Relaxed structures from a DFT study of these cases:
- dicarbonyl(cyclopentadienyl)(ethyl)ruthenium adsorbed on a full inhibitor layer of (dimethylamino)trimethylsilane (bound by SiMe3(NMe2) + H* → SiC3H9* + C2H7N; 0.7 per nm²) on methylated amorphous SiO2 (a model of SiOCH), with 2.8 Si-CH3 and 1.4 OH per nm²
- the reaction O-H* + RuCpEt(CO)2 → O-RuEt(CO)2* + CpH (RuCpEt(CO)2 = dicarbonyl(cyclopentadienyl)(ethyl)ruthenium) at a full inhibitor layer of (dimethylamino)trimethylsilane (bound by SiMe3(NMe2) + H* → SiC3H9* + C2H7N; 0.7 per nm²) on methylated amorphous SiO2 (a model of SiOCH), with 2.8 Si-CH3 and 1.4 OH per nm²
- the reaction RuCpEt(CO)2 → Ru(C5H5)Et(CO)* + CO (RuCpEt(CO)2 = dicarbonyl(cyclopentadienyl)(ethyl)ruthenium) at a full inhibitor layer of (dimethylamino)trimethylsilane (bound by SiMe3(NMe2) + H* → SiC3H9* + C2H7N; 0.7 per nm²) on methylated amorphous SiO2 (a model of SiOCH), with 2.8 Si-CH3 and 1.4 OH per nm²
- the reaction O-H* + RuCpEt(CO)2 → O-Ru(C5H5)(CO)2* + C2H6 (RuCpEt(CO)2 = dicarbonyl(cyclopentadienyl)(ethyl)ruthenium) at a full inhibitor layer of (dimethylamino)trimethylsilane (bound by SiMe3(NMe2) + H* → SiC3H9* + C2H7N; 0.7 per nm²) on methylated amorphous SiO2 (a model of SiOCH), with 2.8 Si-CH3 and 1.4 OH per nm²
- the reaction O-[C3H9Si]* + RuCpEt(CO)2 → O-Ru(C5H5)(CO)2* + [C3H9Si]Et (RuCpEt(CO)2 = dicarbonyl(cyclopentadienyl)(ethyl)ruthenium) at a full inhibitor layer of (dimethylamino)trimethylsilane (bound by SiMe3(NMe2) + H* → SiC3H9* + C2H7N; 0.7 per nm²) on methylated amorphous SiO2 (a model of SiOCH), with 2.8 Si-CH3 and 1.4 OH per nm²

They can include metastable forms and reference structures, such as a clean host or a free molecule. Learned potentials proposed many of the starting structures, and made any amorphous part.

A slab (C16H38O58RuSi30), relaxed in r2SCAN+rVV10 with the first 34 atoms held:
143
Lattice="12.0481 0 0 -0.1842 12.0409 0 0 0 27.5" pbc="T T F"
H 6.495 8.504 6
H 1.397 2.37 6.221
H 5.891 4.253 6.189
H 11.44 11.547 6.235
O 0.269 11.591 6.618
O 0.771 2.226 6.933
O 8.161 3.645 7.092
H 10.633 4.226 7.212
Si 6.606 3.958 7.436
Si 6.571 8.685 7.449
Si 0.771 0.764 7.654
O 7.192 10.182 7.743
H 2.94 4.14 7.884
Si 9.444 3.98 8.027
O 5.941 2.668 8.148
O 7.549 7.546 8.092
O 5.076 8.57 8.086
O 2.237 0.405 8.21
O 6.488 5.182 8.481
O 9.145 0.083 8.704
O 11.695 0.874 8.784
O 9.067 5.368 8.81
O 3.884 10.753 8.875
O 9.703 2.679 8.951
Si 7.654 6.183 8.968
Si 7.948 10.878 9
Si 3.326 0.06 9.347
Si 10.2 1.178 9.301
Si 4.285 9.267 9.312
O 8.806 9.659 9.647
O 2.968 8.441 9.835
O 6.863 11.426 10.101
O 5.329 9.28 10.562
O 2.308 11.819 10.685
Si 3.012 4.298 9.332
O 3.004 5.893 9.468
O 4.472 1.165 9.663
Si 5.366 2.516 9.669
O 4.382 3.747 9.988
O 1.801 3.599 10.157
O 7.306 6.466 10.515
Si 2.847 7.024 10.581
O 6.536 2.632 10.807
O 10.322 1.085 10.904
Si 9.205 9.485 11.213
O 1.408 6.794 11.296
O 11.727 3.253 11.546
O 10.682 10.032 11.487
O 4.137 7.029 11.579
Si 1.297 3.314 11.672
O 9.022 7.971 11.718
Si 7.093 11.468 11.712
Si 10.465 2.327 11.934
O 9.04 3.154 11.875
Si 4.972 8.396 11.915
Si 7.575 2.415 12.037
Si 7.679 7.092 11.95
Si 2.007 0.295 12.133
O 7.927 0.849 12.059
O 8.177 10.354 12.095
O 1.974 1.93 12.219
O 0.316 11.839 12.338
O 6.411 7.964 12.517
O 1.679 4.575 12.651
O 5.858 11.263 12.735
Si 1.153 6.124 12.759
Si 11.432 10.615 12.794
O 3.976 9.241 12.866
O 8.009 5.961 13.029
O 0.283 9.368 13.293
O 2.74 11.611 13.26
O 10.758 1.814 13.422
O 11.693 6.134 13.362
O 7.06 2.759 13.536
O 1.927 7.172 13.749
H 9.218 3.884 13.754
O 10.405 11.244 13.894
Si 3.358 10.273 13.951
Si 1.132 8.482 14.351
Si 5.973 11.24 14.398
Si 10.314 0.703 14.518
O 9.16 4.278 14.635
Si 8.493 5.771 14.574
H 7.067 9.111 14.725
H 8.287 10.38 14.668
O 8.755 1.002 14.809
O 6.208 0.724 14.922
Si 7.369 1.861 14.903
Si 11.29 6.492 14.94
O 2.272 9.496 14.889
O 4.538 10.702 14.946
O 9.698 6.81 14.961
C 7.292 10.135 15.029
H 6.196 5.493 15.354
O 0.054 7.863 15.385
H 2.273 0.89 15.535
H 1.622 2.517 15.749
C 7.072 6.041 15.705
H 6.82 7.104 15.729
O 11.16 0.893 15.844
H 11.415 4.18 15.765
H 0.865 5.08 16.091
C 11.822 5.143 16.072
H 7.293 10.178 16.12
C 1.829 1.575 16.263
C 7.212 2.766 16.49
H 6.308 3.376 16.513
H 8.073 3.392 16.708
H 7.289 5.733 16.727
H 0.693 10.527 16.795
H 4.895 0.413 16.884
Si 0.272 0.88 17.015
H 2.582 1.77 17.031
H 11.489 5.352 17.091
H 7.128 2.01 17.275
H 6.024 8.956 17.464
H 3.727 10.045 17.469
C 0.314 11.17 17.592
C 4.659 0.055 17.873
H 8.487 9.037 17.925
H 11.412 10.756 17.939
O 8.584 11.925 18
H 11.586 2.989 18.081
H 7.872 7.422 18.244
C 3.941 10.823 18.185
C 11.72 1.956 18.407
H 1.027 11.124 18.419
C 6.385 8.979 18.496
C 7.594 11.542 18.456
C 7.812 8.467 18.568
H 10.764 1.593 18.788
C 4.802 0.788 19.096
H 5.722 8.344 19.09
H 5.174 1.796 19.192
H 0.387 1.957 19.234
Ru 5.995 10.982 19.196
H 8.213 8.512 19.583
C 3.768 10.743 19.597
H 3.364 9.907 20.145
C 4.183 11.995 20.153
C 6.864 10.533 20.763
H 4.358 0.213 21.2
O 7.375 10.275 21.763

A slab (C16H38O58RuSi30), relaxed in r2SCAN+rVV10 with the first 34 atoms held:
143
Lattice="12.0481 0 0 -0.1842 12.0409 0 0 0 27.5" pbc="T T F"
H 6.495 8.504 6
H 1.397 2.37 6.221
H 5.891 4.253 6.189
H 11.44 11.547 6.235
O 0.269 11.591 6.618
O 0.771 2.226 6.933
O 8.161 3.645 7.092
H 10.633 4.226 7.212
Si 6.606 3.958 7.436
Si 6.571 8.685 7.449
Si 0.771 0.764 7.654
O 7.192 10.182 7.743
H 2.94 4.14 7.884
Si 9.444 3.98 8.027
O 5.941 2.668 8.148
O 7.549 7.546 8.092
O 5.076 8.57 8.086
O 2.237 0.405 8.21
O 6.488 5.182 8.481
O 9.145 0.083 8.704
O 11.695 0.874 8.784
O 9.067 5.368 8.81
O 3.884 10.753 8.875
O 9.703 2.679 8.951
Si 7.654 6.183 8.968
Si 7.948 10.878 9
Si 3.326 0.06 9.347
Si 10.2 1.178 9.301
Si 4.285 9.267 9.312
O 8.806 9.659 9.647
O 2.968 8.441 9.835
O 6.863 11.426 10.101
O 5.329 9.28 10.562
O 2.308 11.819 10.685
Si 3.019 4.298 9.331
O 3.021 5.894 9.463
O 4.473 1.163 9.663
Si 5.369 2.513 9.671
O 4.386 3.744 9.991
O 1.805 3.604 10.154
O 7.299 6.47 10.511
Si 2.851 7.022 10.576
O 6.538 2.626 10.811
O 10.325 1.086 10.904
Si 9.198 9.484 11.215
O 1.408 6.784 11.28
O 11.73 3.255 11.542
O 10.67 10.042 11.487
O 4.135 7.031 11.582
Si 1.3 3.316 11.669
O 9.021 7.968 11.717
Si 7.088 11.467 11.717
Si 10.47 2.327 11.933
O 9.043 3.151 11.876
Si 7.676 7.09 11.946
Si 4.972 8.398 11.916
Si 7.579 2.41 12.041
Si 2.002 0.297 12.128
O 7.934 0.845 12.061
O 8.165 10.345 12.099
O 1.976 1.931 12.215
O 0.308 11.849 12.329
O 6.411 7.96 12.518
O 1.683 4.574 12.65
Si 1.152 6.12 12.745
O 5.86 11.274 12.75
Si 11.427 10.624 12.788
O 3.982 9.243 12.871
O 8.006 5.947 13.011
O 11.691 6.133 13.343
O 0.284 9.376 13.274
O 2.727 11.608 13.255
O 10.77 1.819 13.423
O 7.069 2.756 13.541
H 9.222 3.882 13.728
O 1.924 7.176 13.729
O 10.412 11.251 13.901
Si 3.355 10.278 13.952
Si 1.124 8.482 14.33
Si 5.961 11.252 14.418
Si 10.329 0.712 14.523
O 9.178 4.275 14.61
Si 8.499 5.762 14.554
H 7.055 9.116 14.703
O 8.773 1.011 14.829
H 8.269 10.388 14.753
O 6.222 0.732 14.942
Si 7.38 1.867 14.916
Si 11.285 6.489 14.921
O 9.694 6.815 14.932
O 2.267 9.488 14.877
O 4.521 10.721 14.949
C 7.26 10.126 15.061
H 2.199 1.018 15.231
H 6.237 5.415 15.382
O 0.043 7.866 15.363
H 6.774 7.079 15.616
H 1.699 2.639 15.725
H 11.386 4.18 15.736
C 7.083 6.034 15.683
O 11.181 0.894 15.852
C 1.887 1.624 16.085
H 0.844 5.067 16.076
C 11.802 5.137 16.051
H 3.288 7.481 16.114
H 7.211 10.117 16.153
H 4.101 4.934 16.291
C 7.242 2.777 16.502
H 6.321 3.359 16.557
H 8.085 3.432 16.702
H 7.322 5.825 16.725
H 0.844 10.577 16.666
H 2.736 1.664 16.773
Si 0.387 0.914 16.928
C 2.993 6.777 16.876
C 3.446 5.439 16.984
H 11.468 5.345 17.07
H 5.55 8.167 17.116
H 7.195 2.023 17.292
C 0.513 11.209 17.492
H 3.528 9.584 17.601
H 4.995 10.509 17.857
H 11.658 10.767 17.918
H 11.753 3.014 18.046
C 2.132 7.049 17.974
C 5.261 8.379 18.148
C 2.852 4.864 18.154
H 1.606 7.974 18.155
C 4.425 9.645 18.22
H 1.295 11.183 18.256
C 11.915 1.981 18.36
H 2.994 3.854 18.507
H 6.182 8.5 18.721
H 10.988 1.615 18.808
C 2.048 5.856 18.761
Ru 4.208 6.615 18.807
H 0.631 1.984 19.141
C 5.84 5.806 19.108
H 4.111 9.868 19.243
O 6.854 5.283 19.276
H 1.469 5.734 19.663
C 4.252 7.344 20.504
O 4.262 7.802 21.56

A slab (C16H38O58RuSi30), relaxed in r2SCAN+rVV10 with the first 34 atoms held:
143
Lattice="12.0481 0 0 -0.1842 12.0409 0 0 0 27.5" pbc="T T F"
H 6.495 8.504 6
H 1.397 2.37 6.221
H 5.891 4.253 6.189
H 11.44 11.547 6.235
O 0.269 11.591 6.618
O 0.771 2.226 6.933
O 8.161 3.645 7.092
H 10.633 4.226 7.212
Si 6.606 3.958 7.436
Si 6.571 8.685 7.449
Si 0.771 0.764 7.654
O 7.192 10.182 7.743
H 2.94 4.14 7.884
Si 9.444 3.98 8.027
O 5.941 2.668 8.148
O 7.549 7.546 8.092
O 5.076 8.57 8.086
O 2.237 0.405 8.21
O 6.488 5.182 8.481
O 9.145 0.083 8.704
O 11.695 0.874 8.784
O 9.067 5.368 8.81
O 3.884 10.753 8.875
O 9.703 2.679 8.951
Si 7.654 6.183 8.968
Si 7.948 10.878 9
Si 3.326 0.06 9.347
Si 10.2 1.178 9.301
Si 4.285 9.267 9.312
O 8.806 9.659 9.647
O 2.968 8.441 9.835
O 6.863 11.426 10.101
O 5.329 9.28 10.562
O 2.308 11.819 10.685
Si 3.018 4.299 9.33
O 3.018 5.894 9.467
O 4.473 1.163 9.661
Si 5.367 2.513 9.67
O 4.384 3.745 9.99
O 1.802 3.603 10.148
O 7.309 6.461 10.518
Si 2.851 7.024 10.578
O 6.533 2.622 10.812
O 10.325 1.088 10.902
Si 9.201 9.481 11.213
O 1.405 6.792 11.281
O 11.725 3.267 11.533
O 10.678 10.034 11.478
O 4.134 7.033 11.585
Si 1.296 3.319 11.663
O 9.023 7.967 11.718
Si 7.093 11.468 11.715
Si 10.463 2.34 11.918
O 9.036 3.161 11.853
Si 4.974 8.399 11.918
Si 7.58 2.412 12.036
Si 7.681 7.086 11.955
Si 2.002 0.299 12.13
O 7.937 0.846 12.065
O 8.171 10.346 12.097
O 1.964 1.933 12.209
O 0.313 11.837 12.335
O 6.412 7.958 12.518
O 1.687 4.578 12.64
Si 1.155 6.124 12.744
O 5.864 11.27 12.748
Si 11.422 10.617 12.786
O 3.986 9.25 12.872
O 8.018 5.959 13.036
O 0.258 9.365 13.298
O 2.738 11.622 13.256
O 10.747 1.832 13.408
O 11.701 6.131 13.356
O 7.081 2.759 13.54
H 9.239 3.874 13.747
O 1.931 7.182 13.726
Si 3.354 10.287 13.948
O 10.382 11.253 13.872
Si 1.127 8.484 14.342
Si 5.964 11.255 14.412
Si 10.328 0.715 14.5
O 9.184 4.265 14.629
Si 8.517 5.758 14.577
H 7.045 9.113 14.729
H 8.268 10.376 14.735
O 6.228 0.734 14.933
O 8.781 1.017 14.858
Si 7.383 1.872 14.916
Si 11.314 6.469 14.944
O 2.266 9.501 14.872
O 9.726 6.794 14.964
O 4.525 10.721 14.952
C 7.262 10.129 15.062
H 6.233 5.491 15.435
O 0.076 7.843 15.388
H 11.526 4.132 15.679
C 7.123 6.048 15.728
H 6.868 7.11 15.708
O 11.27 0.899 15.77
H 3.071 6.779 15.795
C 11.866 5.101 16.045
H 0.911 5.095 16.1
H 7.232 10.146 16.156
C 7.215 2.788 16.496
H 6.324 3.416 16.501
H 4.672 8.809 16.475
H 8.083 3.399 16.728
C 3.681 6.83 16.683
H 7.37 5.796 16.76
H 2.015 0.426 16.951
C 4.555 7.888 17.027
H 11.816 10.135 16.962
H 11.49 5.249 17.059
Si 11.624 0.522 17.342
H 7.091 2.04 17.282
H 10.125 10.468 17.329
H 1.489 2.066 17.354
H 2.465 9.988 17.362
C 1.351 1.009 17.594
C 11.154 10.741 17.585
H 3.261 4.88 17.712
C 3.797 5.816 17.688
H 10.61 2.596 18.221
C 5.205 7.553 18.247
H 4.795 10.423 18.231
H 9.448 1.267 18.256
C 10.495 1.529 18.427
C 2.696 9.86 18.422
H 1.668 0.851 18.627
C 4.733 6.262 18.648
O -0.002 7.395 18.595
C 1.141 7.537 18.615
H 11.323 10.442 18.622
Ru 2.98 7.738 18.681
H 3.724 11.75 18.654
H 5.943 8.147 18.762
C 3.91 10.681 18.818
H 1.823 10.189 18.987
H 10.709 1.368 19.486
H 5.037 5.728 19.535
H 4.166 10.552 19.872
C 2.866 8.04 20.497
O 2.812 8.226 21.633

A slab (C16H38O58RuSi30), relaxed in r2SCAN+rVV10 with the first 34 atoms held:
143
Lattice="12.0481 0 0 -0.1842 12.0409 0 0 0 27.5" pbc="T T F"
H 6.495 8.504 6
H 1.397 2.37 6.221
H 5.891 4.253 6.189
H 11.44 11.547 6.235
O 0.269 11.591 6.618
O 0.771 2.226 6.933
O 8.161 3.645 7.092
H 10.633 4.226 7.212
Si 6.606 3.958 7.436
Si 6.571 8.685 7.449
Si 0.771 0.764 7.654
O 7.192 10.182 7.743
H 2.94 4.14 7.884
Si 9.444 3.98 8.027
O 5.941 2.668 8.148
O 7.549 7.546 8.092
O 5.076 8.57 8.086
O 2.237 0.405 8.21
O 6.488 5.182 8.481
O 9.145 0.083 8.704
O 11.695 0.874 8.784
O 9.067 5.368 8.81
O 3.884 10.753 8.875
O 9.703 2.679 8.951
Si 7.654 6.183 8.968
Si 7.948 10.878 9
Si 3.326 0.06 9.347
Si 10.2 1.178 9.301
Si 4.285 9.267 9.312
O 8.806 9.659 9.647
O 2.968 8.441 9.835
O 6.863 11.426 10.101
O 5.329 9.28 10.562
O 2.308 11.819 10.685
Si 3.024 4.282 9.323
O 3.033 5.879 9.452
O 4.471 1.163 9.664
Si 5.366 2.514 9.659
O 4.388 3.744 9.995
O 1.821 3.54 10.121
O 7.32 6.369 10.545
Si 2.855 7.014 10.554
O 6.551 2.644 10.761
O 10.355 1.098 10.904
O 1.395 6.761 11.22
Si 9.188 9.482 11.211
O 11.768 3.261 11.549
Si 1.335 3.275 11.646
O 4.126 7.034 11.579
O 9.017 7.946 11.604
O 10.663 10.002 11.552
O 9.067 3.196 11.733
Si 7.094 11.5 11.727
Si 10.468 2.374 11.907
Si 5 8.382 11.919
O 7.94 0.889 12.025
Si 7.626 2.469 11.956
Si 7.721 7.04 11.958
Si 1.974 0.251 12.129
O 8.155 10.353 12.097
O 1.972 1.886 12.23
O 0.286 11.799 12.351
O 6.435 7.919 12.491
O 1.794 4.547 12.578
Si 1.182 6.065 12.672
O 5.894 11.338 12.814
O 4.069 9.218 12.943
Si 11.39 10.604 12.86
O 8.158 6.075 13.167
O 2.674 11.507 13.232
O 11.735 5.973 13.285
O 10.708 1.876 13.416
O 7.109 2.882 13.435
O 0.189 9.356 13.461
H 4.272 5.534 13.616
O 1.927 7.144 13.649
H 10.123 8.35 13.896
O 10.369 11.301 13.926
H 8.527 9.075 14.002
Si 3.328 10.222 13.98
H 5.852 5.138 14.232
Si 1.099 8.365 14.378
Si 10.234 0.767 14.493
C 4.804 5.251 14.535
C 9.21 8.392 14.489
Si 5.853 11.445 14.478
O 8.657 1.03 14.738
H 4.226 3.049 14.687
Si 8.584 6.669 14.671
Si 7.342 2 14.804
O 6.08 0.976 14.895
Si 11.504 6.06 14.934
O 2.273 9.371 14.897
O 4.42 10.851 14.969
C 4.23 4.023 15.159
O 9.927 5.864 15.203
H 8.103 10.664 15.244
H 1.959 0.41 15.306
H 4.796 7.348 15.412
O 0.087 7.554 15.37
H 6.861 9.404 15.36
H 9.472 8.8 15.468
C 7.059 10.472 15.454
H 11.951 3.755 15.553
H 1.408 4.69 15.562
C 4.608 6.299 15.581
O 7.353 6.478 15.636
C 0.347 4.719 15.814
O 11.001 1.006 15.873
H 1.819 2.028 15.983
H 8.249 3.846 16.106
C 1.772 0.963 16.228
C 7.455 3.113 16.258
H 11.756 10.209 16.265
H 6.499 3.63 16.4
C 3.762 4.314 16.388
H 6.86 10.752 16.494
C 3.963 5.742 16.65
H 2.593 0.734 16.912
H 0.257 4.853 16.895
Si 0.115 0.532 16.952
H 3.307 3.627 17.088
H 4.562 8.605 17.123
H 7.672 2.545 17.165
C 11.795 10.739 17.219
Ru 6.431 5.967 17.359
H 7.086 8.419 17.428
H 3.528 6.28 17.48
H 0.577 10.324 17.794
H 10.869 10.509 17.753
C 6.393 7.921 18.11
C 5.03 8.577 18.108
C 8.028 5.722 18.219
H 11.913 2.558 18.342
H 5.13 9.621 18.43
C 11.852 1.482 18.519
O 9.025 5.568 18.766
H 4.342 8.094 18.804
H 10.86 1.266 18.921
C 5.554 5.37 18.865
H 6.82 7.939 19.112
H 0.537 1.228 19.288
O 5.026 4.991 19.819

A slab (C11H32O58RuSi30), relaxed in r2SCAN+rVV10 with the first 34 atoms held:
132
Lattice="12.0481 0 0 -0.1842 12.0409 0 0 0 27.5" pbc="T T F"
H 6.495 8.504 6
H 1.397 2.37 6.221
H 5.891 4.253 6.189
H 11.44 11.547 6.235
O 0.269 11.591 6.618
O 0.771 2.226 6.933
O 8.161 3.645 7.092
H 10.633 4.226 7.212
Si 6.606 3.958 7.436
Si 6.571 8.685 7.449
Si 0.771 0.764 7.654
O 7.192 10.182 7.743
H 2.94 4.14 7.884
Si 9.444 3.98 8.027
O 5.941 2.668 8.148
O 7.549 7.546 8.092
O 5.076 8.57 8.086
O 2.237 0.405 8.21
O 6.488 5.182 8.481
O 9.145 0.083 8.704
O 11.695 0.874 8.784
O 9.067 5.368 8.81
O 3.884 10.753 8.875
O 9.703 2.679 8.951
Si 7.654 6.183 8.968
Si 7.948 10.878 9
Si 3.326 0.06 9.347
Si 10.2 1.178 9.301
Si 4.285 9.267 9.312
O 8.806 9.659 9.647
O 2.968 8.441 9.835
O 6.863 11.426 10.101
O 5.329 9.28 10.562
O 2.308 11.819 10.685
Si 3.031 4.282 9.319
O 3.063 5.88 9.435
O 4.474 1.159 9.661
Si 5.367 2.509 9.661
O 4.388 3.737 9.998
O 1.817 3.55 10.107
O 7.325 6.371 10.549
Si 2.862 7.008 10.538
O 6.548 2.633 10.768
O 10.348 1.097 10.905
O 1.388 6.746 11.168
Si 9.181 9.48 11.213
O 11.76 3.264 11.532
O 10.652 10.013 11.548
Si 1.328 3.279 11.63
O 4.12 7.033 11.576
O 9.011 7.947 11.628
O 9.058 3.198 11.719
Si 7.088 11.496 11.73
Si 10.461 2.38 11.899
Si 4.985 8.386 11.917
O 7.934 0.883 12.046
Si 7.624 2.465 11.965
Si 7.707 7.044 11.967
Si 1.967 0.258 12.125
O 8.146 10.346 12.099
O 1.963 1.893 12.215
O 0.274 11.813 12.343
O 6.421 7.923 12.495
O 1.785 4.555 12.558
Si 1.173 6.074 12.626
O 5.886 11.319 12.81
O 4.045 9.232 12.922
Si 11.368 10.629 12.856
O 11.728 5.975 13.242
O 8.124 6.081 13.192
O 2.656 11.519 13.237
O 10.692 1.898 13.413
O 7.13 2.892 13.447
H 4.152 5.168 13.477
O 0.151 9.377 13.469
O 1.9 7.175 13.589
H 10.108 8.368 13.948
O 10.341 11.328 13.914
Si 3.314 10.228 13.975
H 8.49 9.037 14.051
H 5.734 4.883 14.172
C 4.695 5.099 14.426
Si 1.08 8.379 14.353
Si 10.234 0.794 14.502
C 9.193 8.372 14.538
Si 5.844 11.435 14.474
H 4.939 7.249 14.623
Si 8.629 6.629 14.678
O 8.667 1.072 14.794
Si 7.323 2.007 14.82
O 6.076 0.967 14.869
Si 11.544 6.039 14.895
O 2.255 9.373 14.88
H 4.281 4.245 14.97
O 4.412 10.842 14.962
O 9.971 5.814 15.167
C 4.549 6.397 15.184
O 0.09 7.54 15.343
H 8.093 10.672 15.265
H 1.991 0.523 15.36
H 6.854 9.407 15.391
H 0.087 3.736 15.45
H 1.521 4.775 15.514
H 3.527 6.605 15.486
H 9.436 8.775 15.522
C 7.048 10.478 15.471
C 0.454 4.721 15.748
O 7.488 6.366 15.767
O 11.054 1.023 15.851
H 8.066 3.876 16.242
H 11.716 10.195 16.169
H 1.943 1.998 16.325
C 7.312 3.091 16.301
C 1.807 0.914 16.363
H 6.326 3.557 16.405
H 6.839 10.768 16.506
H 0.346 4.814 16.83
Ru 5.848 6.259 16.789
Si 0.104 0.481 16.968
H 2.581 0.503 17.016
C 11.735 10.682 17.146
H 7.494 2.495 17.198
C 5.17 7.741 17.547
H 10.786 10.452 17.638
H 0.488 10.224 17.729
C 4.548 5.395 17.752
O 4.739 8.711 17.999
O 3.729 4.811 18.316
H 11.864 2.444 18.438
C 11.772 1.362 18.56
H 10.757 1.146 18.899
H 0.413 1.059 19.351

A slab (C7H28O56Si30), relaxed in r2SCAN+rVV10 with the first 34 atoms held:
121
Lattice="12.0481 0 0 -0.1842 12.0409 0 0 0 27.5" pbc="T T F"
H 6.495 8.504 6
H 1.397 2.37 6.221
H 5.891 4.253 6.189
H 11.44 11.547 6.235
O 0.269 11.591 6.618
O 0.771 2.226 6.933
O 8.161 3.645 7.092
H 10.633 4.226 7.212
Si 6.606 3.958 7.436
Si 6.571 8.685 7.449
Si 0.771 0.764 7.654
O 7.192 10.182 7.743
H 2.94 4.14 7.884
Si 9.444 3.98 8.027
O 5.941 2.668 8.148
O 7.549 7.546 8.092
O 5.076 8.57 8.086
O 2.237 0.405 8.21
O 6.488 5.182 8.481
O 9.145 0.083 8.704
O 11.695 0.874 8.784
O 9.067 5.368 8.81
O 3.884 10.753 8.875
O 9.703 2.679 8.951
Si 7.654 6.183 8.968
Si 7.948 10.878 9
Si 3.326 0.06 9.347
Si 10.2 1.178 9.301
Si 4.285 9.267 9.312
O 8.806 9.659 9.647
O 2.968 8.441 9.835
O 6.863 11.426 10.101
O 5.329 9.28 10.562
O 2.308 11.819 10.685
Si 3.011 4.297 9.327
O 3.017 5.893 9.452
O 4.467 1.164 9.658
Si 5.359 2.515 9.664
O 4.376 3.744 9.988
O 1.797 3.606 10.151
O 7.313 6.459 10.518
Si 2.856 7.019 10.565
O 6.522 2.622 10.795
O 10.33 1.103 10.906
Si 9.185 9.489 11.222
O 1.407 6.788 11.262
O 11.716 3.282 11.535
O 10.651 10.055 11.523
O 4.138 7.024 11.573
Si 1.284 3.317 11.662
O 9.016 7.973 11.733
Si 7.082 11.486 11.714
O 9.011 3.174 11.78
Si 10.431 2.377 11.914
Si 4.98 8.387 11.914
Si 7.573 2.44 12.017
Si 7.689 7.068 11.957
Si 1.998 0.293 12.128
O 7.917 0.864 12.077
O 8.151 10.355 12.101
O 1.954 1.929 12.213
O 0.31 11.837 12.357
O 6.413 7.932 12.522
O 1.677 4.577 12.644
Si 1.154 6.126 12.723
O 5.84 11.276 12.729
Si 11.399 10.643 12.827
O 3.993 9.228 12.877
O 8.042 5.924 13.023
O 2.735 11.596 13.242
O 11.687 6.145 13.314
O 10.731 1.866 13.407
O 0.212 9.38 13.359
O 7.024 2.804 13.499
O 1.914 7.184 13.714
Si 3.359 10.267 13.948
O 10.393 11.308 13.934
Si 1.121 8.477 14.35
Si 5.944 11.281 14.393
Si 10.278 0.782 14.513
Si 8.48 5.738 14.575
O 9.069 4.21 14.691
H 7.082 9.171 14.684
H 8.27 10.466 14.732
O 8.727 1.083 14.839
O 6.182 0.768 14.89
Si 7.322 1.924 14.869
Si 11.313 6.456 14.897
O 2.263 9.49 14.874
O 4.521 10.724 14.946
O 9.719 6.736 14.975
C 7.267 10.185 15.042
H 2.12 0.727 15.207
H 9.718 4.042 15.377
H 6.18 5.499 15.359
O 0.072 7.804 15.395
H 11.708 4.068 15.471
H 6.751 7.157 15.527
C 7.036 6.11 15.649
H 1.836 2.35 15.83
O 11.107 1.038 15.856
C 11.868 5.037 15.952
C 1.891 1.295 16.11
H 0.894 5.123 16.133
H 7.22 10.178 16.135
H 6.111 3.349 16.438
H 0.012 10.365 16.369
C 7.057 2.806 16.464
H 7.243 5.941 16.707
H 2.739 1.173 16.788
H 7.842 3.495 16.76
Si 0.304 0.734 16.9
H 11.378 5.04 16.929
H 6.962 2.034 17.231
C 0.12 10.955 17.281
H 1.047 10.641 17.767
H 11.334 10.691 17.936
H -0.002 2.801 18.232
C 12.016 1.729 18.438
H 11.035 1.49 18.856
H 0.717 1.52 19.206
